Relaxed point defects in CaS (Fm-3m)

Each is one defect in a periodic cell, named by the atoms that it adds and removes. Nearby atoms may have rearranged, and its site needn't be the most stable one. Unless it was free, the lattice is the bulk crystal's, which may come from another functional.

One S vacancy (Ca27S26, charge +2), loosely relaxed in r2SCAN:
53
Lattice="-8.5438 0 8.5438 0 8.5438 8.5438 -8.5438 8.5438 0" pbc="T T T"
S -2.878 2.847 2.841
Ca -0.194 2.846 2.841
Ca -8.549 5.706 2.843
S -5.695 5.655 2.843
Ca -5.696 8.333 2.842
S -8.499 8.591 2.843
S -5.696 2.848 5.65
S -5.694 8.588 5.643
S -8.5 11.391 5.642
Ca -8.549 2.85 5.699
Ca -11.385 5.7 5.693
S -8.539 5.694 5.688
Ca -5.694 5.702 5.698
S -2.85 5.694 5.687
S -11.391 8.547 5.687
Ca -8.544 8.54 5.695
Ca -2.843 8.538 5.695
Ca -11.387 11.393 5.701
Ca -5.695 11.388 5.9
Ca -5.696 2.847 8.326
S -11.393 5.692 8.541
Ca -8.545 5.701 8.533
Ca -2.843 5.7 8.533
Ca -11.387 8.541 8.534
S -8.54 8.547 8.543
Ca -5.695 8.536 8.529
S -2.849 8.548 8.542
Ca -0.003 8.538 8.536
Ca -8.548 11.391 8.526
S -8.539 14.235 8.543
S -8.497 2.847 8.586
S -5.694 5.649 8.585
S -14.239 8.59 8.582
S -11.434 11.392 8.586
S -5.695 11.391 8.58
S -8.497 5.646 11.384
Ca -11.386 5.706 11.388
Ca -5.696 5.909 11.386
Ca -8.547 8.532 11.388
S -11.437 8.592 11.386
S -5.695 8.585 11.382
Ca -11.194 11.39 11.388
S -8.511 11.391 11.383
Ca -5.695 11.391 11.388
S -11.437 14.19 11.384
Ca -11.387 17.076 11.387
Ca -8.547 5.699 14.238
S -8.541 8.548 14.234
S -11.438 11.39 14.185
S -14.238 14.192 14.189
Ca -14.237 17.082 14.237
Ca -11.385 11.392 17.07
Ca -14.239 14.246 17.077

One S vacancy (Ca27S26, charge +1, atomic moments summing to 0.2 μB), loosely relaxed in r2SCAN:
53
Lattice="-8.5438 0 8.5438 0 8.5438 8.5438 -8.5438 8.5438 0" pbc="T T T"
S -2.847 2.846 2.843
Ca -0.073 2.849 2.84
S -5.696 5.692 2.842
Ca -5.694 8.463 2.843
S -8.523 8.565 2.842
S -5.694 2.847 5.688
Ca -2.845 2.848 5.694
Ca -11.389 5.698 5.69
S -8.542 5.694 5.69
Ca -5.695 5.698 5.693
S -2.849 5.694 5.689
S -11.392 8.545 5.689
Ca -8.544 8.543 5.691
S -5.695 8.563 5.67
S -8.524 11.39 5.669
Ca -5.693 11.391 5.77
Ca -5.696 2.848 8.46
S -11.392 5.693 8.538
Ca -8.545 5.699 8.536
Ca -2.846 5.695 8.536
Ca -11.389 8.543 8.536
S -8.541 8.545 8.54
Ca -5.695 8.54 8.534
S -2.848 8.546 8.539
Ca -0.001 8.539 8.537
Ca -8.545 11.391 8.533
S -5.697 11.391 8.543
S -8.541 14.237 8.539
S -8.523 2.847 8.559
S -5.696 5.676 8.558
S -14.24 8.563 8.557
S -11.409 11.391 8.559
Ca -11.388 5.699 11.387
S -8.523 5.674 11.385
Ca -5.695 5.778 11.386
Ca -8.545 8.539 11.386
S -5.695 8.549 11.384
S -11.41 8.565 11.386
Ca -11.314 11.391 11.389
S -8.54 11.391 11.382
Ca -5.694 11.392 11.387
S -11.41 14.219 11.385
Ca -8.545 14.243 11.387
Ca -11.389 17.083 11.386
Ca -8.545 5.695 14.235
Ca -11.39 8.539 14.235
S -8.542 8.545 14.234
Ca -5.694 8.541 14.235
S -11.411 11.39 14.213
Ca -8.546 11.392 14.237
S -14.239 14.22 14.215
Ca -11.389 11.392 17.077
Ca -14.238 14.241 17.079

One Ca vacancy (Ca26S27, charge -2), relaxed in r2SCAN:
53
Lattice="-8.5438 0 8.5438 0 8.5438 8.5438 -8.5438 8.5438 0" pbc="T T T"
Ca -0.002 2.791 2.794
Ca -5.754 8.542 2.793
S -2.855 2.851 2.854
S -5.693 5.688 2.853
S -8.544 8.542 2.933
S -5.692 2.851 5.691
Ca -11.387 5.699 5.703
S -8.546 5.683 5.685
Ca -5.705 5.7 5.701
S -2.855 5.688 5.691
S -11.405 8.541 5.685
Ca -8.546 8.542 5.681
S -5.687 8.542 5.686
Ca -11.388 11.384 5.703
S -8.546 11.401 5.685
Ca -5.704 11.383 5.702
Ca -0.002 5.748 5.751
Ca -2.794 8.541 5.752
Ca -5.753 2.791 8.543
S -8.546 2.932 8.544
S -11.405 5.683 8.544
Ca -8.546 5.679 8.544
S -5.687 5.683 8.544
Ca -2.795 5.749 8.544
S -14.156 8.542 8.546
Ca -11.409 8.542 8.545
S -8.547 8.541 8.544
Ca -5.683 8.542 8.544
S -2.936 8.542 8.542
Ca -2.794 11.335 8.545
S -11.405 11.401 8.544
Ca -8.546 11.404 8.544
S -5.687 11.401 8.544
S -8.546 14.151 8.545
Ca -5.753 14.294 8.544
Ca -2.797 8.541 11.339
Ca -8.546 14.293 11.338
Ca -11.389 5.7 11.386
S -8.547 5.683 11.403
Ca -5.705 5.699 11.385
S -11.405 8.541 11.403
Ca -8.547 8.542 11.407
S -5.687 8.542 11.404
S -14.236 11.396 11.397
Ca -11.388 11.382 11.386
S -8.547 11.401 11.403
Ca -5.705 11.385 11.385
S -11.4 14.232 11.397
S -8.547 8.542 14.154
S -11.399 11.395 14.235
S -14.236 14.233 14.235
Ca -5.751 8.543 14.293
Ca -8.545 11.335 14.295

One interstitial Ca atom (Ca28S27, charge +2), loosely relaxed in r2SCAN:
55
Lattice="-8.5438 0 8.5438 0 8.5438 8.5438 -8.5438 8.5438 0" pbc="T T T"
Ca -2.835 2.833 0.045
Ca -5.708 5.705 0.046
Ca -2.834 0.044 2.836
Ca -0.045 2.832 2.836
Ca -8.496 5.705 2.836
Ca -5.707 8.495 2.836
Ca -5.681 2.86 2.864
S -2.855 2.853 2.856
S -5.687 5.685 2.855
Ca -2.863 5.678 2.864
S -8.542 8.541 2.855
Ca -5.707 0.042 5.709
Ca -8.5 2.834 5.707
S -5.689 2.851 5.69
Ca -2.863 2.86 5.682
S -8.495 5.696 5.698
Ca -5.679 5.676 5.68
S -2.855 5.685 5.689
Ca -0.046 5.705 5.709
Ca -8.541 8.544 5.69
S -5.696 8.493 5.697
Ca -2.835 8.495 5.708
S -11.389 8.586 5.697
S -8.59 11.389 5.697
Ca -11.151 5.928 5.936
Ca -5.928 11.151 5.93
Ca -5.706 2.833 8.501
S -8.543 2.851 8.543
Ca -8.545 5.685 8.544
S -5.697 5.696 8.498
Ca -2.835 5.705 8.499
S -14.235 8.542 8.545
Ca -11.401 8.541 8.544
S -8.544 8.539 8.546
Ca -5.688 8.545 8.542
S -2.854 8.542 8.543
S -11.388 11.387 8.501
Ca -8.54 11.397 8.542
S -8.543 14.233 8.544
Ca -8.545 17.085 8.546
S -11.391 5.694 8.591
S -5.695 11.389 8.59
Ca -5.938 5.932 11.153
Ca -11.159 11.154 11.164
S -11.344 14.28 11.348
S -8.591 5.694 11.391
S -11.39 8.495 11.39
Ca -8.545 8.542 11.402
S -5.696 8.587 11.39
S -14.281 11.345 11.354
S -8.498 11.387 11.389
Ca -12.819 12.826 12.815
S -8.544 8.542 14.236
S -11.354 11.349 14.279
S -14.285 14.28 14.286

S in place of one Ca atom (Ca26S28, charge +2), loosely relaxed in r2SCAN:
54
Lattice="-8.5438 0 8.5438 0 8.5438 8.5438 -8.5438 8.5438 0" pbc="T T T"
S -2.864 2.831 2.834
Ca -0.011 2.806 2.81
S -5.726 5.692 2.829
Ca -2.874 5.681 2.847
S -8.577 8.523 2.831
Ca -5.752 8.542 2.807
Ca -8.556 5.73 2.92
Ca -11.37 8.542 2.917
Ca -0.012 5.61 5.615
Ca -2.941 8.539 5.617
S -5.723 2.829 5.691
Ca -2.872 2.843 5.684
Ca -8.552 2.916 5.734
S -8.558 5.704 5.709
Ca -5.708 5.68 5.681
S -2.84 5.71 5.713
Ca -14.179 8.541 5.727
S -11.39 8.536 5.709
Ca -8.558 8.535 5.657
S -5.7 8.535 5.727
S -8.559 11.392 5.728
S -0.241 8.296 8.304
S -8.569 2.826 8.528
Ca -5.744 2.81 8.543
Ca -11.365 2.911 8.547
Ca -2.94 5.613 8.542
Ca -14.181 5.727 8.543
S -11.392 5.704 8.54
Ca -8.56 5.658 8.538
S -5.701 5.726 8.538
S -14.277 8.524 8.521
Ca -11.444 8.534 8.539
S -8.588 8.509 8.511
Ca -5.843 8.533 8.532
S -2.399 8.497 8.514
Ca -8.562 11.251 8.535
S -11.37 11.392 8.541
S -5.719 11.376 8.538
S -8.596 14.695 8.502
Ca -8.567 8.532 11.252
S -8.561 5.724 11.398
S -11.373 8.537 11.398
S -5.722 8.536 11.377
S -14.254 11.385 11.387
Ca -11.415 11.393 11.396
S -8.561 11.375 11.38
Ca -5.707 11.39 11.393
Ca -14.25 14.225 11.393
S -11.395 14.245 11.366
Ca -14.247 11.391 14.227
S -14.276 14.244 14.247
Ca -11.41 14.226 14.231
S -11.391 11.359 14.252
S -8.584 8.496 14.705

S in place of one Ca atom (Ca26S28, charge -2), loosely relaxed in r2SCAN:
54
Lattice="-8.5438 0 8.5438 0 8.5438 8.5438 -8.5438 8.5438 0" pbc="T T T"
Ca -0.014 2.688 2.694
S -2.875 2.835 2.848
S -5.681 5.648 2.847
Ca -5.734 8.499 2.801
Ca -2.836 5.674 2.855
S -8.512 8.449 3.011
S -8.534 11.369 5.648
S -5.652 2.811 5.683
S -8.545 5.649 5.699
Ca -5.701 5.662 5.702
S -2.846 5.654 5.692
S -11.388 8.512 5.681
Ca -8.528 8.517 5.697
S -5.668 8.51 5.689
Ca -5.712 11.347 5.667
Ca -11.353 11.353 5.668
Ca -8.536 14.242 5.721
Ca -2.761 8.515 5.771
S -8.094 3.23 8.517
S -11.389 5.655 8.54
S -5.683 5.651 8.538
Ca -8.559 5.845 8.538
S -3.057 8.416 8.544
S -14.126 8.521 8.54
Ca -11.397 8.509 8.542
Ca -5.737 8.507 8.54
S -8.561 8.583 8.543
Ca -14.023 11.295 8.538
S -11.301 11.364 8.541
Ca -8.523 11.412 8.536
S -5.737 11.374 8.536
Ca -2.981 11.354 8.537
S -8.538 14.148 8.536
Ca -11.326 14.239 8.541
Ca -5.764 14.287 8.539
S -9.253 1.474 8.564
Ca -11.315 17.057 11.318
S -8.548 5.643 11.375
S -11.389 8.51 11.402
Ca -8.534 8.514 11.387
S -5.676 8.506 11.392
S -14.201 11.345 11.387
Ca -11.356 11.348 11.413
Ca -5.713 11.347 11.405
S -8.534 11.366 11.425
Ca -14.248 14.2 11.372
S -11.393 14.191 11.389
Ca -8.536 14.24 11.352
S -8.508 8.462 14.081
S -11.41 11.384 14.236
S -14.225 14.195 14.23
Ca -11.378 14.218 14.225
Ca -14.271 17.049 14.274
Ca -8.546 11.246 14.356

S in place of one Ca atom (Ca26S28, charge -4), relaxed in r2SCAN:
54
Lattice="-8.5438 0 8.5438 0 8.5438 8.5438 -8.5438 8.5438 0" pbc="T T T"
S -0.768 0.772 0.763
Ca -8.511 5.735 2.805
S -5.653 5.655 2.838
Ca -5.733 8.514 2.801
S -2.869 2.87 2.871
S -8.339 8.345 3.339
S -5.651 2.846 5.648
Ca -8.509 2.81 5.727
Ca -11.352 5.69 5.688
S -8.548 5.688 5.681
Ca -5.71 5.715 5.707
S -2.84 5.655 5.65
S -11.396 8.529 5.675
S -5.685 8.547 5.681
Ca -2.804 8.514 5.73
Ca -11.354 11.356 5.655
S -8.526 11.398 5.672
Ca -5.688 11.355 5.686
Ca -8.545 8.547 5.849
S -8.335 3.333 8.333
S -3.34 8.342 8.335
Ca -5.727 2.813 8.507
S -11.398 5.677 8.524
S -5.684 5.689 8.546
Ca -2.81 5.733 8.509
Ca -8.548 5.846 8.545
S -14.138 8.526 8.521
Ca -11.434 8.528 8.524
Ca -5.852 8.55 8.545
S -11.387 11.388 8.522
Ca -8.527 11.432 8.526
S -5.676 11.401 8.521
S -8.524 14.141 8.521
S -8.625 8.62 8.618
Ca -17.077 11.112 11.105
Ca -11.105 17.08 11.101
Ca -5.69 5.69 11.349
Ca -5.655 11.355 11.349
Ca -11.356 5.656 11.352
S -8.529 5.675 11.395
S -11.389 8.524 11.385
Ca -8.525 8.527 11.43
S -5.677 8.528 11.396
S -14.201 11.376 11.372
Ca -11.37 11.371 11.368
S -8.525 11.391 11.386
S -11.375 14.205 11.373
S -8.524 8.526 14.139
S -11.374 11.377 14.199
S -14.211 14.216 14.209
Ca -17.075 14.268 14.265
Ca -14.265 17.079 14.263
Ca -11.114 11.117 17.079
Ca -14.27 14.27 17.073

S in place of one Ca atom (Ca26S28, charge -1, atomic moments summing to 0.6 μB), loosely relaxed in r2SCAN:
54
Lattice="-8.5438 0 8.5438 0 8.5438 8.5438 -8.5438 8.5438 0" pbc="T T T"
S -5.688 5.668 2.84
Ca -2.846 5.683 2.85
Ca -8.562 11.316 2.832
S -2.866 2.846 2.862
S -8.527 8.483 2.981
S -5.657 2.832 5.668
S -8.532 5.651 5.694
Ca -5.687 5.678 5.687
S -2.84 5.663 5.689
S -11.384 8.516 5.68
Ca -8.53 8.523 5.711
S -5.676 8.523 5.677
Ca -11.363 11.363 5.685
S -8.526 11.378 5.668
Ca -5.686 11.36 5.678
S -8.296 3.024 8.427
S -11.38 5.645 8.541
S -5.7 5.642 8.528
Ca -8.554 5.79 8.544
S -3.015 8.44 8.533
S -14.135 8.535 8.536
Ca -11.395 8.51 8.536
Ca -5.735 8.517 8.529
S -8.55 8.551 8.541
Ca -14.082 11.31 8.518
S -11.331 11.368 8.537
Ca -8.519 11.403 8.522
S -5.691 11.376 8.528
S -8.537 14.148 8.533
Ca -11.323 14.222 8.536
Ca -5.754 14.287 8.533
Ca -2.907 11.345 8.567
S -9.18 1.203 8.909
Ca -14.259 8.513 11.329
Ca -8.535 14.242 11.323
S -8.543 5.645 11.375
S -11.39 8.52 11.393
Ca -8.535 8.514 11.391
S -5.68 8.516 11.385
S -14.232 11.363 11.371
Ca -11.375 11.355 11.394
S -8.533 11.375 11.365
Ca -5.694 11.365 11.377
Ca -14.238 14.214 11.373
S -11.388 14.2 11.389
Ca -11.359 17.063 11.362
S -8.531 8.531 14.125
Ca -8.505 11.315 14.15
S -14.221 14.206 14.223
Ca -11.375 14.216 14.233
Ca -11.325 8.507 14.26
S -11.361 11.363 14.259
Ca -17.076 14.277 14.283
Ca -14.276 17.064 14.278

S in place of one Ca atom (Ca26S28, charge -3, atomic moments summing to 0.6 μB), loosely relaxed in r2SCAN:
54
Lattice="-8.5438 0 8.5438 0 8.5438 8.5438 -8.5438 8.5438 0" pbc="T T T"
S -0.697 1.042 0.477
Ca -2.618 0.021 2.606
S -5.664 5.652 2.843
Ca -5.732 8.505 2.799
S -2.873 2.866 2.868
S -8.428 8.373 3.191
S -5.655 2.831 5.662
Ca -11.359 5.689 5.682
S -8.539 5.675 5.69
Ca -5.7 5.687 5.708
S -2.839 5.65 5.668
S -11.388 8.523 5.663
S -5.68 8.53 5.685
Ca -11.356 11.35 5.665
S -8.524 11.384 5.661
Ca -5.691 11.353 5.681
Ca -8.531 14.261 5.729
Ca -8.537 8.529 5.782
Ca -2.781 8.508 5.767
S -8.316 3.297 8.392
S -3.236 8.331 8.449
S -11.397 5.668 8.532
S -5.685 5.68 8.541
Ca -8.546 5.843 8.55
S -14.134 8.525 8.529
Ca -11.419 8.521 8.528
Ca -5.807 8.53 8.543
Ca -14.223 11.343 8.519
S -11.377 11.37 8.529
Ca -8.528 11.424 8.528
S -5.676 11.39 8.525
S -8.536 14.146 8.537
Ca -11.36 14.228 8.524
S -8.596 8.607 8.586
Ca -8.547 2.64 11.167
Ca -11.366 5.669 11.375
S -8.533 5.661 11.394
Ca -5.688 5.684 11.357
S -11.388 8.518 11.4
Ca -8.525 8.519 11.415
S -5.666 8.523 11.391
S -14.213 11.365 11.377
Ca -11.37 11.36 11.379
S -8.526 11.374 11.396
Ca -5.673 11.351 11.368
S -11.378 14.205 11.382
Ca -8.52 14.241 11.36
S -8.516 8.51 14.123
S -11.379 11.372 14.216
S -14.215 14.207 14.217
Ca -8.519 11.321 14.283
Ca -14.26 17.068 14.262
Ca -11.259 11.248 17.07
Ca -14.284 14.276 17.077

Ca in place of one S atom (Ca28S26, charge +2), loosely relaxed in r2SCAN:
54
Lattice="-8.5438 0 8.5438 0 8.5438 8.5438 -8.5438 8.5438 0" pbc="T T T"
S -3.012 2.84 2.843
S -5.703 5.532 2.844
S -8.408 8.676 2.871
Ca -0.445 3.061 3.051
Ca -5.483 8.095 3.061
S -5.705 2.838 5.535
Ca -11.378 5.714 5.715
S -8.522 5.707 5.709
Ca -5.692 5.699 5.708
S -2.848 5.7 5.698
S -5.669 8.54 5.727
S -11.381 8.562 5.708
Ca -8.527 8.564 5.743
Ca -11.391 11.394 5.703
S -8.553 11.418 5.728
Ca -5.494 3.061 8.101
S -5.674 5.728 8.545
Ca -0.034 8.51 8.513
S -11.363 11.416 8.54
S -5.696 11.394 8.494
S -11.381 5.706 8.57
Ca -8.528 5.745 8.563
Ca -11.349 8.564 8.563
S -8.524 8.565 8.567
Ca -5.683 8.555 8.558
S -2.823 8.577 8.577
Ca -8.533 11.406 8.559
Ca -11.356 14.275 8.561
S -8.513 14.265 8.575
S -8.397 2.867 8.693
S -14.222 8.679 8.684
Ca -15.12 10.504 10.516
Ca -5.786 11.303 11.306
Ca -11.383 5.703 11.398
S -8.546 5.727 11.417
S -11.363 8.543 11.422
S -5.696 8.491 11.397
Ca -8.535 8.554 11.408
Ca -11.408 11.417 11.418
S -8.598 11.391 11.396
Ca -14.217 14.226 11.417
Ca -8.559 14.222 11.408
S -11.372 14.261 11.407
Ca -11.41 17.075 11.41
Ca -14.215 11.417 14.227
Ca -8.558 11.41 14.224
Ca -14.222 17.076 14.226
Ca -11.351 8.557 14.282
S -8.511 8.579 14.268
S -11.37 11.403 14.263
Ca -17.074 14.278 14.279
S -14.23 14.262 14.262
Ca -11.41 11.409 17.075
Ca -14.225 14.224 17.075

Ca in place of one S atom (Ca28S26, charge +4), loosely relaxed in r2SCAN:
54
Lattice="-8.5438 0 8.5438 0 8.5438 8.5438 -8.5438 8.5438 0" pbc="T T T"
S -3.032 2.85 2.845
S -5.693 5.512 2.845
Ca -8.54 5.686 2.87
Ca -11.399 8.547 2.868
S -8.362 8.725 2.868
Ca -0.517 3.043 3.036
Ca -5.496 8.022 3.046
S -5.694 2.851 5.51
Ca -8.54 2.872 5.681
Ca -11.358 5.732 5.728
S -8.507 5.713 5.713
Ca -5.683 5.714 5.709
S -2.843 5.704 5.7
Ca -14.217 8.55 5.686
S -11.376 8.58 5.709
S -5.665 8.616 5.676
Ca -11.375 11.404 5.709
S -8.477 11.423 5.676
Ca -8.524 8.565 5.753
Ca -5.658 11.432 5.923
Ca -5.505 3.044 8.022
Ca -11.404 2.873 8.543
Ca -14.216 5.685 8.543
Ca -0.06 8.487 8.482
S -11.373 5.715 8.58
S -5.664 5.679 8.609
Ca -8.524 5.758 8.562
Ca -11.332 8.566 8.56
S -8.513 8.576 8.572
Ca -5.676 8.557 8.554
S -2.827 8.585 8.58
S -11.41 11.424 8.608
Ca -8.531 11.413 8.554
S -5.687 11.4 8.569
Ca -11.346 14.286 8.562
S -8.503 14.262 8.581
S -8.359 2.869 8.724
S -14.216 8.721 8.72
Ca -15.171 10.449 10.453
Ca -5.763 11.327 11.324
Ca -11.373 5.713 11.403
S -8.473 5.679 11.42
Ca -5.658 5.924 11.425
S -11.409 8.615 11.419
Ca -8.53 8.558 11.409
S -5.685 8.571 11.399
Ca -11.164 11.431 11.426
S -8.518 11.401 11.398
S -11.403 14.229 11.413
S -11.403 11.418 14.224
S -14.216 14.231 14.225
Ca -11.347 8.565 14.281
S -8.505 8.584 14.258
Ca -17.068 14.284 14.281

Ca in place of one S atom (Ca28S26, charge +3, atomic moments summing to 0.2 μB), loosely relaxed in r2SCAN:
54
Lattice="-8.5438 0 8.5438 0 8.5438 8.5438 -8.5438 8.5438 0" pbc="T T T"
S -3.024 2.84 2.842
S -5.704 5.518 2.843
S -8.394 8.693 2.872
Ca -0.481 3.053 3.046
Ca -5.489 8.056 3.057
S -5.705 2.84 5.524
Ca -11.372 5.719 5.719
S -8.519 5.706 5.709
Ca -5.693 5.702 5.707
S -2.85 5.698 5.697
S -11.382 8.567 5.708
Ca -8.531 8.559 5.748
S -5.671 8.57 5.705
Ca -11.388 11.395 5.703
S -8.525 11.417 5.704
Ca -5.669 11.42 5.778
Ca -5.5 3.054 8.067
Ca -0.057 8.489 8.491
S -5.696 11.394 8.518
S -11.381 5.706 8.572
Ca -8.531 5.748 8.559
S -5.673 5.705 8.57
Ca -11.344 8.559 8.559
S -8.523 8.566 8.568
Ca -5.684 8.554 8.556
S -2.83 8.578 8.578
S -11.386 11.416 8.566
Ca -8.535 11.405 8.556
Ca -11.354 14.278 8.559
S -8.512 14.258 8.578
S -8.386 2.868 8.705
S -14.22 8.692 8.697
Ca -15.171 10.447 10.463
Ca -5.781 11.307 11.31
Ca -11.384 5.702 11.398
S -8.52 5.705 11.419
Ca -5.67 5.776 11.421
S -5.695 8.515 11.396
S -11.386 8.57 11.42
Ca -8.535 8.554 11.407
Ca -11.313 11.42 11.421
S -8.574 11.394 11.395
S -11.388 14.245 11.406
Ca -8.554 14.221 11.411
Ca -11.411 17.079 11.412
S -11.388 11.405 14.246
Ca -8.555 11.41 14.222
S -14.229 14.245 14.247
Ca -14.223 17.078 14.224
Ca -11.352 8.557 14.282
S -8.512 8.578 14.261
Ca -17.076 14.278 14.281
Ca -11.413 11.41 17.079
Ca -14.223 14.221 17.08
